Relaxed structures from a DFT study of an O vacancy holding one H in amorphous Ga-Zn oxide (Ga:Zn = 2:1)

They can include metastable forms and reference structures, such as a clean host or a free molecule. Learned potentials proposed many of the starting structures, and made any amorphous part.

A periodic cell (Ga48HO95Zn24, charge -1), relaxed in HSE06:
168
Lattice="12.835 0 0 0 12.835 0 0 0 12.835" pbc="T T T"
O 12.1 4.541 0.023
Ga 12.183 6.378 0.118
Ga 9.169 8.039 0.091
O 1.411 10.034 0.221
O 9.191 3.619 0.348
O 6.635 2.54 0.409
Ga 10.898 3.25 0.379
O 3.739 8.286 0.407
Ga 1.824 1.739 0.591
O 9.366 9.886 0.625
O 11.679 12.204 0.551
O 8.986 0.347 0.668
O 2.935 5.442 0.708
O 5.621 5.989 0.866
Ga 3.255 9.989 0.871
O 10.836 7.34 0.961
O 3.54 1.943 1.116
O 0.675 7.083 1.179
Ga 0.241 11.152 1.152
Ga 7.526 1.219 1.474
Ga 4.032 6.833 1.486
O 8.508 7.022 1.546
O 6.22 12.809 1.612
Zn 10.622 0.39 1.993
Zn 1.589 5.555 2.035
O 12.005 9.813 1.967
O 11.075 2.511 2.082
Ga 6.846 6.635 2.066
Ga 10.196 10.024 2.279
O 1.032 1.8 2.358
Ga 0.023 8.243 2.413
O 5.54 7.858 2.583
O 3.629 10.573 2.595
Ga 10.082 6.935 2.665
O 1.087 11.665 2.736
O 0.04 4.812 2.83
O 8.105 2.238 2.857
O 4.991 3.874 2.888
Zn 3.72 2.381 3.002
Ga 12.632 3.04 2.967
O 9.827 11.664 2.957
Zn 5.048 12.044 2.955
Zn 9.59 3.426 3.145
O 3.171 6.372 3.147
Zn 6.769 3.546 3.373
O 1.506 8.698 3.41
O 9.524 8.688 3.371
O 7.262 5.487 3.463
Ga 0.612 0.388 3.583
O 10.204 5.288 3.602
O 11.767 7.353 3.581
Ga 2.13 10.393 3.696
O 11.632 0.55 3.861
O 4.494 0.843 3.85
Ga 4.087 4.974 4.003
Ga 5.675 9.005 3.976
O 6.15 10.781 4.035
O 2.745 3.685 4.191
Ga 12.113 5.743 4.387
Zn 2.081 7.299 4.622
Ga 10.194 11.967 4.734
O 12.673 3.025 4.824
O 7.085 8.063 4.909
Ga 8.726 8.939 5.013
Ga 6.818 6.193 5.088
O 1.414 0.49 5.199
O 6.699 2.808 5.213
O 9.686 3.046 5.163
O 0.977 5.724 5.199
O 4.35 8.989 5.229
Ga 5.466 1.415 5.28
O 5.028 5.859 5.343
O 8.683 10.762 5.342
Ga 1.375 3.899 5.36
Zn 11.278 1.809 5.539
O 2.141 10.601 5.479
Zn 9.705 4.931 5.587
Ga 6.975 11.363 5.596
O 11.526 11.146 5.655
O 9.541 0.554 5.795
Ga 8.249 1.988 5.835
O 6.857 0.342 5.93
Ga 2.915 0.651 6.238
O 11.341 5.738 6.164
Ga 3.944 10.491 6.249
O 4.295 12.286 6.236
O 8.014 5.526 6.307
O 4.111 2.085 6.362
Zn 4.465 7.462 6.444
Zn 0.225 12.164 6.427
O 2.553 7.296 6.517
O 9.601 8.38 6.476
O 12.674 8.443 6.725
Zn 11.126 9.6 6.71
Zn 1.534 9.224 6.987
O 1.883 3.924 7.113
O 6.035 10.602 7.054
O 11.94 0.826 7.167
Ga 12.126 6.856 7.428
Ga 2.064 5.763 7.476
O 8.145 2.815 7.647
Zn 10.025 12.8 7.601
O 3.124 10.059 7.848
Zn 5.678 12.436 7.812
O 2.026 0.441 7.853
Zn 4.796 2.996 7.932
Ga 7.574 4.608 7.886
Zn 9.138 7.226 7.865
O 5.628 7.493 7.95
O 0.539 10.991 8.028
O 5.801 4.576 8.314
Zn 1.937 2.433 8.488
Zn 6.076 9.282 8.502
O 10.472 10.934 8.467
O 8.125 12.558 8.524
O 0.635 6.224 8.559
O 5.982 1.372 8.724
O 10.914 7.452 8.685
Ga 2.32 11.577 8.655
Ga 12 1.267 8.945
O 3.192 5.852 8.906
O 8.331 5.919 8.934
Ga 7.856 1.529 8.994
Ga 4.983 6.111 8.986
O 10.185 1.347 9.121
O 4.188 12.217 9.285
O 3.59 2.533 9.399
Ga 12.11 10.967 9.362
Ga 8.877 11.163 9.487
O 0.408 2.35 9.628
O 7.801 9.697 9.562
Ga 4.529 1.089 9.92
O 12.274 12.619 10.2
H 11.989 4.495 10.282
Ga 1.563 6.326 10.303
Ga 11.394 7.827 10.379
O 5.215 9.416 10.393
O 2.029 10.956 10.392
O 12.301 9.532 10.534
O 2.217 8.071 10.662
Zn 3.976 10.925 10.733
O 8.149 1.998 10.76
O 5.122 6.533 10.771
Zn 8.202 6.511 10.76
Zn 9.811 0.994 11.008
Ga 12.782 3.455 11.111
O 9.58 11.858 11.064
O 12.685 6.872 11.242
Ga 1.244 9.514 11.212
Ga 6.882 9.488 11.206
O 9.864 7.485 11.286
Zn 4.057 8.054 11.298
O 7.289 4.877 11.429
O 4.983 0.92 11.654
O 11.515 1.969 11.909
O 4.419 3.919 11.862
Ga 2.617 4.657 11.897
Ga 12.455 0.297 11.963
Ga 7.871 3.275 12.037
Ga 5.63 5.314 12.015
O 7.473 7.978 12.004
O 7.107 11.066 12.116
O 1.483 3.121 12.208
O 4.145 11.074 12.607
O 1.245 0.195 12.727
Ga 8.797 11.503 12.696
Zn 5.638 12.216 12.733
Ga 4.858 2.369 12.768

A periodic cell (Ga48HO95Zn24, charge +1), relaxed in r2SCAN:
168
Lattice="12.835 0 0 0 12.835 0 0 0 12.835" pbc="T T T"
Ga 12.139 6.362 0.085
Ga 9.096 8.036 0.113
O 1.405 10.01 0.224
O 9.15 3.716 0.327
O 6.614 2.58 0.438
Ga 10.82 3.228 0.35
O 3.739 8.303 0.367
O 9.003 0.386 0.56
O 11.624 12.146 0.574
Ga 1.87 1.598 0.683
O 2.928 5.494 0.671
O 9.32 9.866 0.663
O 5.6 5.982 0.863
O 10.783 7.249 0.927
Ga 3.262 10.006 0.853
O 0.655 7.047 1.113
O 3.584 1.854 1.16
Ga 0.241 11.132 1.166
Ga 7.532 1.227 1.446
Ga 4.037 6.879 1.492
O 8.476 7.044 1.587
O 6.268 12.775 1.571
Zn 10.606 0.396 1.999
O 11.054 2.518 2.038
Zn 1.607 5.548 2.03
O 12 9.774 1.95
Ga 6.823 6.601 2.083
Ga 10.198 10.025 2.296
O 1.022 1.744 2.391
Ga 0.048 8.216 2.389
O 5.505 7.831 2.591
O 3.651 10.559 2.584
O 0.019 4.792 2.72
Ga 10.082 6.924 2.677
O 1.078 11.644 2.761
O 8.125 2.211 2.852
Ga 12.62 3.014 2.932
O 4.99 3.859 2.866
O 9.806 11.678 2.949
Zn 5.071 12.021 2.903
Zn 3.745 2.348 3.033
O 3.15 6.359 3.135
Zn 9.567 3.44 3.162
Zn 6.762 3.505 3.374
O 1.534 8.674 3.385
O 9.56 8.679 3.393
O 7.265 5.446 3.468
Ga 0.577 0.344 3.63
O 10.217 5.272 3.607
O 11.802 7.312 3.556
Ga 2.158 10.376 3.697
O 4.507 0.79 3.831
O 11.594 0.575 3.869
Ga 4.082 4.958 3.986
Ga 5.655 9.002 3.971
O 6.147 10.775 4.028
O 2.725 3.659 4.143
Ga 12.131 5.697 4.372
Zn 2.097 7.309 4.633
Ga 10.178 11.987 4.737
O 12.585 3.092 4.786
O 7.072 8.052 4.904
Ga 8.716 8.933 5.013
Ga 6.818 6.172 5.088
O 6.666 2.787 5.221
O 9.655 3.063 5.166
O 1.017 5.684 5.201
O 4.312 8.991 5.216
O 1.344 0.568 5.26
Ga 5.443 1.363 5.281
Ga 1.361 3.817 5.32
O 5.02 5.835 5.345
O 8.688 10.763 5.35
O 2.151 10.632 5.475
Zn 11.238 1.85 5.558
Zn 9.723 4.949 5.594
Ga 6.973 11.354 5.589
O 11.521 11.212 5.696
O 9.533 0.564 5.826
Ga 8.229 1.983 5.84
O 6.849 0.326 5.962
O 11.369 5.743 6.165
Ga 2.875 0.684 6.273
O 4.069 2.127 6.303
O 8.033 5.54 6.313
Ga 3.956 10.517 6.258
O 4.266 12.336 6.288
Zn 4.462 7.455 6.397
O 9.616 8.39 6.474
Zn 0.165 12.272 6.499
O 2.553 7.28 6.552
O 12.677 8.474 6.727
Zn 11.121 9.633 6.697
Zn 1.512 9.297 6.981
O 5.987 10.597 7.036
O 1.749 3.862 7.101
O 11.89 0.953 7.248
Ga 1.947 5.719 7.339
Ga 12.102 6.895 7.43
Zn 9.979 12.797 7.623
O 8.185 2.797 7.653
Zn 4.855 2.979 7.824
Zn 5.717 12.446 7.844
O 1.97 0.513 7.906
Ga 7.646 4.587 7.883
Zn 9.098 7.259 7.852
O 5.596 7.508 7.928
O 3.109 10.087 7.856
O 0.527 11.044 8.03
O 5.877 4.52 8.327
Zn 1.812 2.432 8.485
Zn 6.038 9.304 8.495
O 10.448 10.969 8.469
O 0.654 6.222 8.563
O 8.024 12.532 8.56
O 5.95 1.435 8.706
O 3.337 5.483 8.67
O 10.887 7.468 8.683
Ga 2.314 11.611 8.668
O 8.305 5.957 8.936
Ga 5.13 6.086 8.944
Ga 11.862 1.392 9.026
Ga 7.849 1.535 9.017
H 3.329 4.562 9.014
O 10.058 1.299 9.234
O 3.524 2.661 9.323
O 4.153 12.289 9.285
Ga 12.091 11.041 9.359
O 7.768 9.653 9.548
Ga 8.834 11.135 9.494
O 0.155 2.742 9.599
Ga 4.479 1.192 9.889
O 12.321 12.721 10.181
Ga 1.348 6.342 10.38
Ga 11.306 7.949 10.367
O 5.166 9.425 10.373
O 2.027 10.973 10.402
O 12.279 9.595 10.54
O 2.138 8.031 10.644
O 4.97 6.491 10.72
Zn 8.169 6.563 10.748
Zn 3.982 10.985 10.733
O 8.055 1.996 10.805
Zn 9.636 0.907 11.14
O 9.604 11.772 11.074
O 12.539 6.845 11.185
Ga 1.235 9.539 11.208
Ga 6.837 9.476 11.201
Ga 0.04 3.263 11.341
O 9.783 7.606 11.268
Zn 3.998 8.079 11.26
O 7.241 4.917 11.381
O 4.939 0.971 11.622
O 4.396 3.921 11.842
O 11.538 1.937 11.947
Ga 2.623 4.654 11.914
Ga 12.398 0.216 11.996
Ga 7.812 3.326 12.034
Ga 5.593 5.349 12.004
O 7.38 7.952 12.024
O 7.085 11.078 12.072
O 1.58 3.044 12.323
O 11.997 4.496 12.483
O 4.123 11.135 12.606
Ga 8.773 11.462 12.706
Zn 5.633 12.263 12.682
O 1.204 0.116 12.761
Ga 4.843 2.383 12.788

A periodic cell (Ga48HO95Zn24, charge +1), relaxed in HSE06:
168
Lattice="12.835 0 0 0 12.835 0 0 0 12.835" pbc="T T T"
Ga 12.126 6.354 0.082
Ga 9.092 8.043 0.105
O 1.395 10.024 0.214
Ga 10.832 3.223 0.338
O 9.166 3.705 0.299
O 6.624 2.567 0.42
O 3.736 8.317 0.38
O 8.997 0.366 0.599
O 11.676 12.168 0.571
Ga 1.883 1.626 0.672
O 2.93 5.52 0.676
O 9.317 9.871 0.661
Ga 3.252 10.02 0.848
O 5.6 6.002 0.867
O 10.759 7.221 0.918
O 0.631 7.04 1.118
O 3.588 1.89 1.158
Ga 0.209 11.085 1.181
Ga 7.528 1.224 1.45
Ga 4.038 6.891 1.497
O 8.464 7.065 1.585
O 6.251 12.79 1.577
O 11.968 9.744 1.941
Zn 10.611 0.379 1.998
O 11.066 2.523 2.026
Zn 1.606 5.561 2.038
Ga 6.819 6.615 2.088
Ga 10.171 10.008 2.303
O 1.025 1.736 2.378
Ga 0.03 8.2 2.394
O 5.508 7.84 2.6
O 3.621 10.573 2.577
O 0.013 4.779 2.7
Ga 10.061 6.916 2.667
O 8.12 2.227 2.837
O 1.047 11.625 2.757
Ga 12.63 3.006 2.924
O 4.997 3.868 2.877
Zn 5.065 12.024 2.916
Zn 3.755 2.36 3.036
O 9.823 11.661 2.962
O 3.159 6.365 3.139
Zn 9.588 3.418 3.16
Zn 6.769 3.519 3.379
O 1.507 8.667 3.39
O 9.541 8.669 3.399
O 7.271 5.462 3.466
O 11.77 7.308 3.544
Ga 0.575 0.341 3.614
O 10.213 5.268 3.603
Ga 2.138 10.365 3.687
O 4.504 0.798 3.841
O 11.599 0.579 3.859
Ga 4.088 4.967 3.986
Ga 5.657 8.995 3.988
O 6.13 10.769 4.041
O 2.739 3.672 4.161
Ga 12.108 5.696 4.348
Zn 2.081 7.296 4.638
Ga 10.155 11.974 4.748
O 12.611 3.075 4.774
O 7.072 8.048 4.915
Ga 8.71 8.931 5.02
O 0.982 5.696 5.143
Ga 6.83 6.17 5.088
O 1.353 0.524 5.239
O 6.681 2.771 5.215
O 9.664 3.05 5.168
O 4.324 8.979 5.235
Ga 5.45 1.366 5.28
Ga 1.355 3.859 5.305
O 5.038 5.83 5.34
O 8.664 10.758 5.342
Zn 11.25 1.842 5.545
O 2.151 10.598 5.463
Zn 9.731 4.935 5.594
Ga 6.954 11.349 5.601
O 11.505 11.205 5.692
O 9.524 0.557 5.825
Ga 8.237 1.981 5.845
O 6.833 0.316 5.972
O 11.371 5.741 6.162
Ga 2.874 0.677 6.255
O 4.08 2.105 6.315
O 8.04 5.529 6.31
Ga 3.941 10.502 6.257
O 4.247 12.315 6.277
Zn 4.468 7.435 6.404
O 9.61 8.397 6.479
Zn 0.149 12.273 6.489
O 2.565 7.221 6.55
O 12.683 8.458 6.738
Zn 11.129 9.616 6.684
Zn 1.492 9.323 6.986
O 1.755 3.879 7.085
O 5.979 10.601 7.05
O 11.895 0.956 7.242
Ga 1.989 5.702 7.399
Ga 12.123 6.872 7.429
Zn 9.979 12.82 7.636
O 8.173 2.793 7.654
Zn 4.862 2.975 7.833
Zn 5.664 12.453 7.826
O 1.972 0.52 7.89
Ga 7.653 4.586 7.882
Zn 9.129 7.245 7.856
O 5.586 7.503 7.949
O 3.093 10.098 7.855
O 0.52 11.055 8.026
O 5.888 4.523 8.325
Zn 1.823 2.439 8.47
Zn 6.037 9.302 8.505
O 10.448 10.981 8.483
O 0.67 6.216 8.579
O 8.057 12.554 8.569
O 5.94 1.424 8.715
O 3.361 5.446 8.714
O 10.91 7.445 8.684
Ga 2.305 11.624 8.661
O 8.318 5.946 8.934
Ga 11.885 1.397 9.018
Ga 7.827 1.536 9.016
Ga 5.144 6.079 8.963
H 3.359 4.53 9.062
O 10.088 1.336 9.219
O 3.527 2.665 9.325
O 4.131 12.303 9.287
Ga 12.09 11.048 9.358
Ga 8.838 11.147 9.498
O 0.172 2.741 9.6
O 7.761 9.681 9.558
Ga 4.469 1.194 9.898
O 12.313 12.723 10.179
Ga 1.345 6.354 10.402
Ga 11.309 7.948 10.363
O 5.165 9.429 10.385
O 2.013 10.972 10.387
O 12.278 9.594 10.527
O 4.981 6.491 10.732
O 2.136 8.04 10.659
Zn 3.965 10.983 10.724
O 8.07 2 10.791
Zn 8.186 6.548 10.752
Zn 9.662 0.914 11.095
O 9.586 11.788 11.083
O 12.536 6.857 11.193
Ga 1.227 9.546 11.201
Ga 6.834 9.486 11.204
Ga 0.048 3.269 11.336
O 9.788 7.617 11.263
Zn 4.001 8.076 11.273
O 7.241 4.913 11.393
O 4.935 0.981 11.623
O 11.556 1.938 11.94
O 4.399 3.934 11.858
Ga 2.629 4.671 11.93
Ga 12.444 0.23 11.988
Ga 7.821 3.319 12.025
Ga 5.6 5.354 12.018
O 7.391 7.962 12.01
O 7.078 11.075 12.09
O 1.575 3.086 12.335
O 11.987 4.498 12.459
O 4.115 11.134 12.595
O 1.261 0.179 12.683
Ga 8.761 11.469 12.71
Zn 5.621 12.263 12.692
Ga 4.851 2.391 12.786

A periodic cell (Ga48HO95Zn24, charge +1), relaxed in r2SCAN:
168
Lattice="12.835 0 0 0 12.835 0 0 0 12.835" pbc="T T T"
Ga 9.139 8.004 0.039
Ga 5.16 2.025 0.151
Ga 11.001 3.171 0.185
H 2.153 6.062 0.157
O 1.359 9.938 0.198
O 9.331 3.738 0.378
O 3.662 8.255 0.385
O 6.84 2.603 0.53
O 11.549 12.064 0.518
O 2.802 5.449 0.558
O 9.373 9.806 0.639
O 8.916 0.223 0.682
Ga 1.744 1.457 0.691
O 10.834 7.253 0.843
Ga 3.181 9.98 0.824
O 5.549 5.975 0.912
O 3.446 2.202 1.014
O 0.728 6.919 1.064
Ga 0.221 11.133 1.101
O 5.906 0.316 1.455
Ga 7.573 1.169 1.517
O 8.518 6.98 1.501
Ga 4.179 7.055 1.625
Zn 10.614 0.366 1.949
O 11.113 2.413 1.926
O 12.027 9.743 1.909
Ga 6.878 6.588 2.042
Zn 1.572 5.556 2.325
Ga 0.071 8.175 2.259
Ga 10.236 9.993 2.278
O 1.088 1.671 2.438
O 12.761 4.673 2.535
O 3.623 10.562 2.54
Ga 10.1 6.903 2.584
O 5.62 7.918 2.56
O 1.045 11.617 2.733
O 4.988 3.806 2.834
O 8.153 2.129 2.939
Ga 12.605 2.914 2.918
Zn 4.97 12.059 2.897
Zn 3.67 2.349 3.042
Zn 9.608 3.402 3.001
O 9.872 11.642 2.951
O 3.218 6.345 3.063
O 1.559 8.637 3.278
O 9.552 8.644 3.344
Zn 6.781 3.484 3.352
O 7.242 5.443 3.439
O 11.812 7.269 3.416
O 10.184 5.243 3.518
Ga 0.556 0.274 3.677
Ga 2.13 10.351 3.651
O 4.422 0.815 3.846
O 11.593 0.607 3.88
Ga 4.133 4.941 3.972
Ga 5.694 9.054 3.99
O 6.132 10.848 3.971
O 2.702 3.72 4.081
Ga 12.041 5.627 4.229
Zn 1.982 7.36 4.639
Ga 10.18 12.023 4.731
O 12.599 3.111 4.765
O 0.965 5.689 4.855
O 7.084 8.078 4.885
Ga 8.739 8.944 4.971
O 9.64 3.07 5.11
Ga 6.818 6.201 5.055
O 6.624 2.804 5.193
O 4.336 8.989 5.202
O 1.336 0.548 5.281
Ga 5.397 1.39 5.306
Ga 1.351 3.901 5.301
O 5.026 5.864 5.296
O 8.669 10.775 5.301
O 2.162 10.603 5.419
Zn 9.672 4.936 5.545
Zn 11.223 1.901 5.574
Ga 6.962 11.379 5.571
O 11.506 11.28 5.735
O 9.505 0.585 5.819
Ga 8.204 2.014 5.806
O 6.822 0.347 5.933
O 11.335 5.75 6.038
Ga 3.949 10.515 6.243
Ga 2.862 0.676 6.3
O 4.032 2.136 6.342
O 7.994 5.547 6.288
O 4.261 12.335 6.284
Zn 4.43 7.451 6.405
O 9.603 8.399 6.445
O 2.532 7.183 6.457
O 12.643 8.511 6.563
Zn 0.129 12.369 6.577
Zn 11.079 9.68 6.702
Zn 1.426 9.382 6.934
O 5.983 10.583 7.007
O 1.819 3.92 7.061
O 11.876 1.048 7.278
Ga 12.044 6.939 7.274
Ga 2.027 5.73 7.473
Zn 9.994 0.005 7.607
O 8.089 2.843 7.629
Zn 9.07 7.245 7.816
O 3.066 10.071 7.816
O 1.947 0.489 7.916
Ga 7.487 4.624 7.855
Zn 5.759 12.443 7.859
Zn 4.706 2.983 7.955
O 5.486 7.475 7.981
O 0.503 11.034 8.011
O 5.702 4.581 8.296
O 0.523 6.262 8.407
O 10.411 10.989 8.438
Zn 1.802 2.451 8.522
Zn 6.001 9.263 8.469
O 7.945 12.546 8.55
O 10.869 7.531 8.582
O 5.921 1.441 8.741
Ga 2.303 11.593 8.67
O 8.254 5.949 8.891
Ga 7.83 1.574 9.013
O 3.038 5.791 9.002
Ga 4.856 6.076 9.011
Ga 11.822 1.494 9.086
O 9.995 1.313 9.162
Ga 12.058 11.062 9.337
O 4.16 12.22 9.288
Ga 8.786 11.149 9.443
O 3.471 2.529 9.454
O 7.72 9.664 9.524
O 0.176 2.78 9.603
Ga 4.489 1.105 9.943
O 12.304 12.733 10.133
Ga 1.351 6.284 10.155
Ga 11.295 7.943 10.285
O 5.149 9.361 10.395
O 2.013 10.889 10.381
O 12.248 9.605 10.49
Zn 8.143 6.555 10.693
O 2.128 7.933 10.706
Zn 3.955 10.901 10.713
O 8.043 2.027 10.817
O 5.013 6.433 10.81
Ga 0.564 4.014 10.978
O 9.544 11.782 11.028
Zn 9.624 0.922 11.095
O 12.562 6.945 11.142
O 9.755 7.622 11.167
Ga 6.835 9.409 11.18
Ga 1.187 9.451 11.168
Zn 3.986 7.997 11.261
O 7.341 4.934 11.48
O 5.005 0.807 11.658
O 11.261 1.731 11.891
Ga 12.303 0.21 11.955
O 4.704 3.688 12.035
O 7.382 7.907 12.023
Ga 7.986 3.354 12.085
Ga 5.666 5.293 12.05
O 7.11 10.943 12.169
O 1.478 2.885 12.303
O 12.084 4.497 12.337
Ga 3.022 3.787 12.645
O 4.068 11.096 12.594
Ga 8.835 11.386 12.68
Zn 5.673 12.063 12.679
Ga 12.158 6.314 12.832
O 1.108 12.802 12.795

A periodic cell (Ga48HO95Zn24, charge +1), relaxed in HSE06:
168
Lattice="12.835 0 0 0 12.835 0 0 0 12.835" pbc="T T T"
Ga 9.14 8.011 0.036
Ga 5.149 2.038 0.134
Ga 10.995 3.168 0.181
H 2.11 6.066 0.23
O 1.361 9.95 0.187
O 9.331 3.739 0.342
O 3.662 8.263 0.397
O 6.835 2.585 0.502
O 11.569 12.072 0.519
O 2.794 5.462 0.581
O 9.375 9.811 0.637
O 8.904 0.205 0.712
Ga 1.748 1.471 0.687
O 10.823 7.232 0.838
Ga 3.18 9.988 0.816
O 5.551 5.99 0.91
O 3.446 2.211 1.015
O 0.72 6.903 1.072
Ga 0.216 11.124 1.1
O 5.906 0.312 1.46
Ga 7.562 1.172 1.513
O 8.512 7.004 1.504
Ga 4.178 7.059 1.628
Zn 10.611 0.357 1.949
O 11.106 2.417 1.923
O 12.022 9.729 1.889
Ga 6.876 6.599 2.041
Ga 0.067 8.169 2.254
Ga 10.237 9.988 2.275
O 1.079 1.67 2.428
Zn 1.561 5.555 2.374
O 12.743 4.659 2.529
O 3.6 10.581 2.528
Ga 10.092 6.905 2.576
O 5.619 7.921 2.563
O 1.022 11.611 2.733
O 4.993 3.818 2.839
O 8.145 2.151 2.915
Ga 12.598 2.905 2.916
Zn 4.972 12.06 2.905
Zn 3.687 2.359 3.043
Zn 9.618 3.395 3.011
O 9.894 11.629 2.963
O 3.231 6.352 3.07
O 1.546 8.637 3.275
O 9.557 8.645 3.347
Zn 6.783 3.495 3.359
O 7.247 5.454 3.431
O 11.802 7.271 3.403
O 10.179 5.252 3.522
Ga 2.115 10.35 3.636
Ga 0.554 0.278 3.669
O 4.433 0.823 3.849
O 11.598 0.615 3.878
Ga 4.141 4.951 3.973
Ga 5.7 9.045 3.998
O 6.123 10.837 3.978
O 2.718 3.728 4.091
Ga 12.03 5.634 4.21
Zn 1.987 7.368 4.641
Ga 10.165 12.017 4.74
O 12.621 3.097 4.759
O 0.966 5.688 4.781
O 7.095 8.073 4.88
Ga 6.836 6.199 5.049
Ga 8.743 8.946 4.968
O 9.649 3.067 5.116
O 6.639 2.784 5.19
O 4.352 8.979 5.214
O 1.346 0.514 5.269
Ga 5.405 1.386 5.306
Ga 1.352 3.92 5.287
O 5.05 5.859 5.29
O 8.653 10.772 5.292
O 2.165 10.572 5.402
Zn 11.232 1.897 5.569
Zn 9.692 4.934 5.553
Ga 6.949 11.37 5.577
O 11.491 11.282 5.738
O 9.496 0.584 5.818
Ga 8.214 2.019 5.815
O 6.807 0.332 5.945
O 11.36 5.749 6.033
Ga 3.938 10.501 6.24
Ga 2.865 0.668 6.292
O 4.044 2.115 6.349
O 8.003 5.537 6.283
O 4.247 12.315 6.272
O 2.545 7.132 6.444
Zn 4.436 7.431 6.405
O 9.598 8.405 6.445
O 12.642 8.506 6.578
Zn 0.118 12.374 6.573
Zn 11.079 9.676 6.7
Zn 1.402 9.419 6.935
O 1.813 3.929 7.045
O 5.979 10.584 7.015
O 11.876 1.051 7.278
Ga 12.057 6.932 7.282
Ga 2.039 5.718 7.495
Zn 9.986 0.019 7.617
O 8.081 2.843 7.632
Zn 9.086 7.248 7.824
O 3.052 10.082 7.811
Zn 5.727 12.447 7.837
O 1.952 0.491 7.905
Ga 7.491 4.628 7.855
Zn 4.72 2.976 7.961
O 5.478 7.473 7.992
O 0.496 11.048 8.014
O 5.709 4.584 8.292
O 0.534 6.26 8.413
Zn 1.809 2.454 8.516
Zn 5.999 9.26 8.477
O 10.413 10.995 8.454
O 7.98 12.561 8.549
O 10.881 7.514 8.588
O 5.92 1.426 8.745
Ga 2.3 11.602 8.666
O 8.26 5.946 8.888
Ga 7.82 1.573 9.01
O 3.047 5.786 9.015
Ga 4.862 6.073 9.018
Ga 11.835 1.496 9.083
O 10.016 1.341 9.158
Ga 12.058 11.066 9.342
O 4.149 12.225 9.286
O 3.478 2.522 9.445
Ga 8.789 11.158 9.45
O 7.714 9.685 9.534
O 0.185 2.776 9.607
Ga 4.485 1.099 9.941
O 12.298 12.733 10.139
Ga 1.354 6.287 10.166
Ga 11.301 7.937 10.289
O 5.149 9.357 10.404
O 2.006 10.887 10.369
O 12.253 9.6 10.479
Zn 8.16 6.539 10.7
O 2.124 7.936 10.712
Zn 3.947 10.893 10.7
O 8.05 2.028 10.802
O 5.013 6.428 10.813
Ga 0.559 4.014 10.982
O 9.525 11.792 11.039
Zn 9.64 0.929 11.07
O 12.561 6.943 11.149
O 9.763 7.622 11.17
Ga 6.833 9.415 11.184
Ga 1.186 9.454 11.161
Zn 3.985 7.988 11.273
O 7.332 4.928 11.479
O 4.992 0.814 11.656
O 11.264 1.724 11.901
Ga 12.316 0.216 11.957
O 4.69 3.705 12.049
O 7.396 7.915 12.011
Ga 7.981 3.348 12.069
Ga 5.666 5.297 12.055
O 7.102 10.94 12.182
O 1.485 2.904 12.311
O 12.079 4.492 12.336
O 4.071 11.086 12.58
Ga 3.016 3.811 12.669
Ga 8.82 11.389 12.687
Zn 5.663 12.069 12.685
Ga 12.154 6.304 12.832
O 1.118 12.822 12.788
